Relaxed structures from a DFT study of SiH3 adsorbed on Ru/Si-terminated CsCl-type RuSi(110)

They can include metastable forms and reference structures, such as a clean host or a free molecule. Learned potentials proposed many of the starting structures, and made any amorphous part.

A slab (H3Ru32Si33), relaxed in rev-vdW-DF2 with the first 32 atoms held:
68
Lattice="10.1525 0 0 -3.3842 9.5719 0 0 0 22.5" pbc="T T F"
Ru 0.846 1.196 6
Si 3.384 1.196 6
Ru 5.922 1.196 6
Si 8.46 1.196 6
Si 0 3.59 6
Ru 2.538 3.59 6
Si 5.076 3.59 6
Ru 7.614 3.59 6
Ru -0.846 5.982 6
Si 1.692 5.982 6
Ru 4.23 5.982 6
Si 6.768 5.982 6
Si -1.692 8.375 6
Ru 0.846 8.375 6
Si 3.384 8.375 6
Ru 5.922 8.375 6
Si 0 0 8.072
Ru 2.538 0 8.072
Si 5.076 0 8.072
Ru 7.614 0 8.072
Ru -0.846 2.393 8.072
Si 1.692 2.393 8.072
Ru 4.23 2.393 8.072
Si 6.768 2.393 8.072
Si -1.692 4.786 8.072
Ru 0.846 4.786 8.072
Si 3.384 4.786 8.072
Ru 5.922 4.786 8.072
Ru -2.538 7.179 8.072
Si 0 7.179 8.072
Ru 2.538 7.179 8.072
Si 5.076 7.179 8.072
Ru 0.853 1.198 10.088
Ru 5.886 1.224 10.129
Ru 2.576 3.564 10.128
Ru 7.609 3.599 10.108
Ru -0.845 5.985 10.084
Ru 4.242 5.98 10.109
Ru 0.845 8.383 10.088
Ru 5.925 8.378 10.084
Si 3.368 1.173 10.182
Si 8.47 1.189 10.183
Si 0 3.591 10.183
Si 5.08 3.595 10.21
Si 1.682 5.989 10.182
Si 6.787 6.008 10.15
Si -1.695 8.371 10.178
Si 3.385 8.376 10.183
Ru -0.815 2.383 12.127
Ru 0.82 4.784 12.124
Ru 2.519 7.205 12.127
Ru 7.597 7.155 12.116
Ru -0.861 9.55 12.126
Ru 4.236 9.548 12.124
Si 6.844 2.366 12.206
Si 3.333 4.848 12.206
Ru 5.898 4.751 12.195
Si 5.079 0.013 12.268
Si 1.703 2.399 12.267
Ru 4.231 2.394 12.273
Si 8.429 4.752 12.316
Si 5.055 7.139 12.316
Si -0.01 7.16 12.268
Si 6.754 9.556 12.269
H 4.2 2.358 14.012
Si 5.184 3.746 14.267
H 6.169 3.058 15.162
H 4.205 4.445 15.162

A slab (H3Ru32Si33), relaxed in rev-vdW-DF2 with the first 32 atoms held:
68
Lattice="10.1525 0 0 -3.3842 9.5719 0 0 0 22.5" pbc="T T F"
Ru 0.846 1.196 6
Si 3.384 1.196 6
Ru 5.922 1.196 6
Si 8.46 1.196 6
Si 0 3.59 6
Ru 2.538 3.59 6
Si 5.076 3.59 6
Ru 7.614 3.59 6
Ru -0.846 5.982 6
Si 1.692 5.982 6
Ru 4.23 5.982 6
Si 6.768 5.982 6
Si -1.692 8.375 6
Ru 0.846 8.375 6
Si 3.384 8.375 6
Ru 5.922 8.375 6
Si 0 0 8.072
Ru 2.538 0 8.072
Si 5.076 0 8.072
Ru 7.614 0 8.072
Ru -0.846 2.393 8.072
Si 1.692 2.393 8.072
Ru 4.23 2.393 8.072
Si 6.768 2.393 8.072
Si -1.692 4.786 8.072
Ru 0.846 4.786 8.072
Si 3.384 4.786 8.072
Ru 5.922 4.786 8.072
Ru -2.538 7.179 8.072
Si 0 7.179 8.072
Ru 2.538 7.179 8.072
Si 5.076 7.179 8.072
Ru 0.855 1.203 10.076
Ru 5.933 1.188 10.075
Ru 7.627 3.583 10.075
Ru -0.828 5.971 10.107
Ru 0.863 8.362 10.107
Ru 5.919 8.365 10.076
Si 3.384 1.187 10.167
Si 8.466 1.192 10.165
Si -0.021 3.573 10.17
Ru 2.503 3.633 10.18
Si 5.107 3.568 10.164
Si 1.677 5.992 10.206
Ru 4.177 6.001 10.179
Si 6.778 5.985 10.167
Si -1.701 8.382 10.181
Si 3.393 8.4 10.169
Ru 2.52 0.03 12.122
Ru 4.272 2.32 12.105
Ru -0.834 2.367 12.111
Ru 6.005 4.771 12.105
Ru 7.58 7.186 12.122
Ru 4.259 9.569 12.112
Si 1.688 2.409 12.231
Si 3.606 4.629 12.242
Si -0.099 7.249 12.209
Si 5.06 7.177 12.231
Si 5.076 0.015 12.303
Si 6.781 2.384 12.261
Si 8.447 4.781 12.303
Ru 0.714 4.858 12.263
Ru 2.425 7.28 12.264
Si -3.374 9.565 12.272
Si 2.304 5.551 13.916
H 0.666 4.881 13.979
H 2.389 7.32 13.978
H 2.596 5.345 15.359
